Relaxed crystal structures

Ca3La2N3 (I4/mmm), relaxed in r2SCAN:
{"group": "I4/mmm", "cell": {"a": 3.723, "c": 25.975}, "sites": [["Ca", "2a", 0, 0, 0], ["Ca", "4e", 0, 0, 0.1923], ["La", "4e", 0, 0, 0.4093], ["N", "2b", 0, 0, 0.5], ["N", "4e", 0, 0, 0.1025]]}

Ca3La2Ta2N6 (I4/mmm), relaxed in r2SCAN:
{"group": "I4/mmm", "cell": {"a": 4.062, "c": 30.148}, "sites": [["Ca", "2a", 0, 0, 0], ["Ca", "4e", 0, 0, 0.294], ["La", "4e", 0, 0, 0.1144], ["Ta", "4e", 0, 0, 0.4347], ["N", "8g", 0, 0.5, 0.0559], ["N", "4e", 0, 0, 0.371]]}

Ca3Ac2Ta2N6 (I4/mmm), relaxed in r2SCAN:
{"group": "I4/mmm", "cell": {"a": 4.096, "c": 30.193}, "sites": [["Ca", "2a", 0, 0, 0], ["Ca", "4e", 0, 0, 0.2925], ["Ac", "4e", 0, 0, 0.1178], ["Ta", "4e", 0, 0, 0.4355], ["N", "8g", 0, 0.5, 0.0556], ["N", "4e", 0, 0, 0.3714]]}

Ca3Th2Ti2N6 (I4/mmm), relaxed in r2SCAN:
{"group": "I4/mmm", "cell": {"a": 3.978, "c": 30.094}, "sites": [["Ca", "2a", 0, 0, 0], ["Ca", "4e", 0, 0, 0.2951], ["Th", "4e", 0, 0, 0.1098], ["Ti", "4e", 0, 0, 0.435], ["N", "8g", 0, 0.5, 0.0584], ["N", "4e", 0, 0, 0.3717]]}

CaTh2Ti2N6 (I4/mmm), relaxed in r2SCAN:
{"group": "I4/mmm", "cell": {"a": 3.991, "c": 19.2}, "sites": [["Ca", "2a", 0, 0, 0], ["Th", "4e", 0, 0, 0.1743], ["Ti", "4e", 0, 0, 0.399], ["N", "8g", 0, 0.5, 0.0904], ["N", "4e", 0, 0, 0.299]]}

Ca3La2N3 (I4/mmm), relaxed in HSE06:
{"group": "I4/mmm", "cell": {"a": 3.719, "c": 25.981}, "sites": [["Ca", "2a", 0, 0, 0], ["Ca", "4e", 0, 0, 0.1922], ["La", "4e", 0, 0, 0.4097], ["N", "2b", 0, 0, 0.5], ["N", "4e", 0, 0, 0.1025]]}
